Relaxed crystal structures

Co2CrSbO6 (R3), relaxed in r2SCAN+U:
{"group": "R3", "cell": {"a": 5.154, "c": 13.958}, "sites": [["Sb", "3a", 0, 0, 0.157], ["Cr", "3a", 0, 0, 0.8474], ["Co", "3a", 0, 0, 0.3644], ["Co", "3a", 0, 0, 0.6415], ["O", "9b", 0.3117, 0.016, 0.2481], ["O", "9b", 0.688, 0.9834, 0.7562]]}

Co2CrAsO6 (R3), relaxed in r2SCAN+U:
{"group": "R3", "cell": {"a": 5.008, "c": 13.734}, "sites": [["As", "3a", 0, 0, 0.16], ["Cr", "3a", 0, 0, 0.8459], ["Co", "3a", 0, 0, 0.3659], ["Co", "3a", 0, 0, 0.6407], ["O", "9b", 0.2977, 0.0093, 0.2446], ["O", "9b", 0.6641, 0.9611, 0.7584]]}

Co2CrAsO6 (R3), relaxed in r2SCAN+U:
{"group": "R3", "cell": {"a": 5.064, "c": 13.387}, "sites": [["As", "3a", 0, 0, 0.157], ["Cr", "3a", 0, 0, 0.3571], ["Co", "3a", 0, 0, 0.6492], ["Co", "3a", 0, 0, 0.8647], ["O", "9b", 0.2755, -0.007, 0.2529], ["O", "9b", 0.6557, 0.9728, 0.7591]]}

Co2CrAsO6 (R3), relaxed in r2SCAN+U:
{"group": "R3", "cell": {"a": 5.046, "c": 13.201}, "sites": [["As", "3a", 0, 0, 0.99], ["Cr", "3a", 0, 0, 0.493], ["Co", "3a", 0, 0, 0.2805], ["Co", "3a", 0, 0, 0.7764], ["O", "9b", 0.044, 0.3298, 0.0604], ["O", "9b", 0.6378, 0.9413, 0.5668]]}
